Relaxed structures: In0.375Al0.625Sb/In0.875Ga0.125Sb on InAs0.1875Sb0.8125(001)

Each layer is strained to the substrate's lattice, and an alloy is one quasirandom cell.

Bulk In0.375Al0.625Sb, strained in its (001) plane (In0.375Al0.625Sb), relaxed in r2SCAN+rVV10:
{"group": "Pm", "cell": {"a": 9.113, "b": 9.113, "c": 12.275, "beta": 90.0}, "sites": [["Al", "1a", 0.5032, 0, 0.0586], ["Al", "1b", 0.503, 0.5, 0.059], ["Al", "1b", 0.5033, 0.5, 0.566], ["Al", "1b", 0.997, 0.5, 0.0595], ["Al", "2c", 0.2532, 0.2531, 0.8165], ["Al", "2c", 0.7467, 0.2531, 0.3089], ["Al", "2c", 0.7471, 0.2531, 0.8157], ["In", "1a", 0.5038, 0, 0.566], ["In", "1a", 0.9958, 0, 0.5662], ["In", "1a", 0.9973, 0, 0.059], ["In", "1b", 0.996, 0.5, 0.5663], ["In", "2c", 0.2533, 0.2535, 0.3085], ["Sb", "1a", 0.2497, 0, 0.4374], ["Sb", "1a", 0.2605, 0, 0.9334], ["Sb", "1a", 0.7397, 0, 0.9295], ["Sb", "1a", 0.7497, 0, 0.4252], ["Sb", "1b", 0.2501, 0.5, 0.9411], ["Sb", "1b", 0.2599, 0.5, 0.4455], ["Sb", "1b", 0.7392, 0.5, 0.4332], ["Sb", "1b", 0.75, 0.5, 0.9374], ["Sb", "2c", 0.5011, 0.2603, 0.6937], ["Sb", "2c", 0.5096, 0.2501, 0.1778], ["Sb", "2c", 0.9906, 0.2604, 0.1858], ["Sb", "2c", 0.9992, 0.25, 0.7016]]}

Bulk In0.875Ga0.125Sb, strained in its (001) plane (In0.875Ga0.125Sb), relaxed in r2SCAN+rVV10:
{"group": "C2", "cell": {"a": 12.888, "b": 12.888, "c": 13.009, "beta": 90.0}, "sites": [["Ga", "4c", 0.1228, 0.625, 0.3773], ["In", "4c", 0.1229, 0.6247, 0.8729], ["In", "4c", 0.1246, 0.3772, 0.1267], ["In", "4c", 0.1249, 0.8731, 0.6227], ["In", "4c", 0.1251, 0.873, 0.1275], ["In", "4c", 0.1253, 0.3768, 0.6232], ["In", "4c", 0.1272, 0.1246, 0.377], ["In", "4c", 0.1272, 0.1253, 0.8729], ["Sb", "2a", 0, 0.2512, 0], ["Sb", "2a", 0, 0.75, 0], ["Sb", "2b", 0, 0.2498, 0.5], ["Sb", "2b", 0, 0.7401, 0.5], ["Sb", "4c", 0.0004, 0.9995, 0.2521], ["Sb", "4c", 0.0051, 0.5051, 0.2566], ["Sb", "4c", 0.2439, 0.7454, 0.2587], ["Sb", "4c", 0.2447, 0.505, 0.4936], ["Sb", "4c", 0.2494, 0.4994, 0.9979], ["Sb", "4c", 0.2499, 0.2501, 0.2499]]}

A superlattice of the two layers (15 Al, 3 Ga, 30 In and 48 Sb atoms), relaxed in r2SCAN:
96
Lattice="9.1132 0 0 0 9.1132 0 0 0 37.9253" pbc="T T T"
Al 0.005 4.589 0.704
Al 4.553 4.587 0.713
In 0.005 9.087 0.704
Al 4.553 9.083 0.717
Sb 2.279 4.647 2.174
Sb 6.835 4.645 2.165
Sb 2.373 9.026 2.271
Sb 6.742 9.028 2.262
In 2.311 2.31 3.776
In 6.803 2.31 3.772
Al 2.307 6.805 3.784
Al 6.808 6.805 3.777
Sb 9.112 6.831 5.208
Sb 4.559 6.737 5.308
Sb -0.001 2.276 5.357
Sb 4.558 2.37 5.459
In 0 4.591 6.938
Al 4.558 4.587 6.942
In 0 9.073 6.936
In 4.558 9.076 6.939
Sb 2.371 4.568 8.507
Sb 6.743 4.568 8.508
Sb 2.278 9.107 8.6
Sb 6.836 9.107 8.601
Al 2.305 2.306 10.012
Al 6.809 2.306 10.012
Al 2.306 6.811 10.002
Al 6.809 6.811 10.002
Sb 0.001 2.369 11.448
Sb 0.001 6.744 11.401
Sb 4.557 2.277 11.538
Sb 4.557 6.836 11.492
Al 0 4.584 12.978
Al 4.557 4.583 12.98
In 0 9.088 12.997
Al 4.558 9.086 12.992
Sb 2.281 4.642 14.436
Sb 6.833 4.643 14.438
Sb 2.38 9.029 14.548
Sb 6.734 9.028 14.55
In 2.316 2.316 16.049
Al 2.31 6.797 16.049
In 6.798 2.316 16.052
Al 6.804 6.797 16.053
Sb 0.003 6.827 17.466
Sb 0.002 2.278 17.624
Sb 4.554 6.726 17.584
Sb 4.555 2.388 17.742
In 0.002 4.594 19.203
Ga 4.554 4.596 19.23
In 0.002 9.068 19.192
In 4.554 9.076 19.201
Sb 2.365 4.57 20.775
Sb 6.748 4.577 20.761
Sb 2.275 9.105 20.847
Sb 6.837 9.096 20.833
In 6.821 2.299 22.435
In 2.292 2.299 22.471
In 2.291 6.818 22.468
In 6.82 6.817 22.464
Sb 4.577 2.277 24.132
Sb 9.092 2.286 24.109
Sb 4.558 6.836 24.117
Sb 9.11 6.826 24.094
In 4.581 4.57 25.767
In 9.086 4.57 25.76
In 4.579 9.099 25.773
In 9.086 9.098 25.768
Sb 2.285 0.001 27.389
Sb 2.275 4.555 27.364
Sb 6.835 4.648 27.456
Sb 6.822 9.016 27.48
In 2.299 2.292 29.019
In 6.819 2.288 29.016
In 2.293 6.82 29.021
Ga 6.817 6.816 29.026
Sb 9.018 6.834 30.547
Sb 0.001 2.274 30.624
Sb 4.647 6.753 30.617
Sb 4.561 2.363 30.693
Ga 4.579 4.572 32.192
In 9.097 4.572 32.228
In 4.577 9.098 32.228
In 9.093 9.093 32.236
Sb 2.392 4.568 33.736
Sb 6.725 4.547 33.779
Sb 6.832 0.012 33.902
Sb 2.281 9.108 33.857
In 2.319 2.318 35.464
In 6.796 2.318 35.51
In 2.318 6.8 35.45
In 6.796 6.799 35.464
Sb 0.005 6.733 37.049
Sb 0.012 2.382 37.11
Sb 4.545 2.28 37.222
Sb 4.553 6.834 37.161
